Relaxed structures: I4/mcm W2B(101) on Pm-3m Po(110)

3 cells of W2B(101) on 4 of Po(110), with [1-1-1] along [1-10]; the film is strained by +4.9% and −2.3% in the plane and −0.6% along its normal. The learned potential PET-MAD placed the film on the substrate, for up to three pairs of terminations. DFT then relaxed up to 6 Å on each side of the interface, with the rest of the substrate held and the rest of the film rigid, and the same atoms of each slab alone.

The interface (21 B, 20 Po and 42 W atoms), relaxed in r2SCAN+rVV10:
83
Lattice="0 4.6883 0 -13.2604 0 0 0 0 35.84" pbc="T T F"
Po -9.965 4.676 6.607
Po -6.65 4.676 6.607
Po -3.335 4.676 6.607
Po -0.02 4.676 6.607
Po -9.957 2.34 8.763
Po -6.642 2.34 8.763
Po -3.327 2.34 8.763
Po -0.011 2.34 8.763
Po -9.945 0 11.081
Po -6.63 0 11.081
Po -3.315 0 11.081
Po 0 0 11.081
Po -3.059 2.242 13.429
Po -9.985 2.022 13.515
Po -13.134 2.681 13.477
Po -6.894 2.63 13.626
Po -3.969 3.741 15.999
Po -1.124 0.712 16.318
Po -6.79 1.172 16.428
Po -10.856 3.781 16.631
W -4.542 2.019 18.176
W -0.007 3.573 18.192
W -8.848 0.459 18.267
B -9.311 2.827 18.534
B -0.425 1.364 18.608
B -4.942 4.411 18.633
W -2.667 4.521 18.623
W -11.383 1.441 18.702
W -7.066 2.964 18.722
W -6.485 0.676 19.938
W -2.059 2.269 19.887
W -10.887 3.818 19.918
B -4.143 0.787 20.122
B -12.944 2.396 20.161
B -8.551 3.97 20.193
W -0.228 0.074 20.458
W -9.06 1.64 20.543
W -4.631 3.16 20.507
W -11.448 1.474 21.687
W -7.016 3.037 21.704
W -2.601 4.617 21.677
B -7.542 0.682 22.036
B -3.112 2.268 22.031
B -11.972 3.811 22.007
W -5.184 0.904 22.274
W -0.779 2.469 22.262
W -9.625 4.031 22.287
W -0.173 0.174 23.496
W -9.013 1.736 23.496
W -4.593 3.299 23.496
B -11.062 0.416 23.778
B -6.642 1.979 23.778
B -2.222 3.542 23.778
W -2.781 1.171 24.065
W -11.621 2.733 24.065
W -7.201 4.296 24.065
W -5.148 0.987 25.279
W -0.728 2.549 25.279
W -9.568 4.112 25.279
B -1.286 0.154 25.588
B -10.126 1.717 25.588
B -5.706 3.28 25.588
W -12.173 0.401 25.85
W -7.753 1.964 25.85
W -3.333 3.526 25.85
W -2.723 1.252 27.055
W -11.563 2.815 27.055
W -7.143 4.378 27.055
B -0.341 1.478 27.294
B -9.182 3.04 27.294
B -4.761 4.603 27.294
W -9.789 0.654 27.742
W -5.369 2.217 27.742
W -0.949 3.78 27.742
W -12.181 0.512 28.852
W -7.761 2.074 28.852
W -3.341 3.637 28.852
B -3.835 1.24 29.203
B -12.675 2.803 29.203
B -8.255 4.365 29.203
W -5.968 0.02 29.258
W -1.548 1.583 29.258
W -10.389 3.146 29.258

The strained slab of I4/mcm W2B(101) alone (21 B and 42 W atoms), relaxed in r2SCAN+rVV10:
63
Lattice="0 4.6883 0 -13.2604 0 0 0 0 24" pbc="T T F"
W -8.871 0.436 6.548
W -4.45 1.999 6.548
W -0.03 3.562 6.548
B -0.658 1.048 6.564
B -9.498 2.611 6.564
B -5.078 4.173 6.563
W -11.594 1.423 6.964
W -7.173 2.986 6.964
W -2.754 4.548 6.964
W -6.407 0.696 8.04
W -1.987 2.259 8.04
W -10.828 3.822 8.04
B -4.032 0.955 8.519
B -12.873 2.518 8.519
B -8.453 4.08 8.519
W -0.242 0.092 8.735
W -9.083 1.654 8.735
W -4.662 3.217 8.735
W -11.439 1.433 9.923
W -7.018 2.996 9.923
W -2.598 4.559 9.923
B -7.59 0.607 10.158
B -3.17 2.17 10.157
B -12.011 3.732 10.158
W -5.23 0.894 10.512
W -0.81 2.457 10.512
W -9.65 4.019 10.512
W -0.171 0.168 11.717
W -9.012 1.73 11.717
W -4.591 3.293 11.717
B -11.061 0.41 11.999
B -6.641 1.973 11.999
B -2.221 3.535 11.999
W -2.78 1.164 12.286
W -11.62 2.727 12.286
W -7.2 4.29 12.286
W -5.146 0.98 13.5
W -0.726 2.543 13.5
W -9.567 4.106 13.5
B -1.285 0.148 13.809
B -10.125 1.711 13.809
B -5.705 3.274 13.809
W -12.172 0.395 14.072
W -7.752 1.957 14.072
W -3.331 3.52 14.072
W -2.722 1.246 15.276
W -11.562 2.809 15.276
W -7.142 4.371 15.276
B -0.34 1.471 15.515
B -9.18 3.034 15.515
B -4.76 4.597 15.515
W -9.787 0.648 15.963
W -5.367 2.211 15.963
W -0.947 3.774 15.963
W -12.18 0.505 17.073
W -7.76 2.068 17.073
W -3.34 3.631 17.073
B -3.834 1.234 17.424
B -12.674 2.796 17.424
B -8.254 4.359 17.424
W -5.967 0.014 17.479
W -1.547 1.577 17.479
W -10.387 3.14 17.479
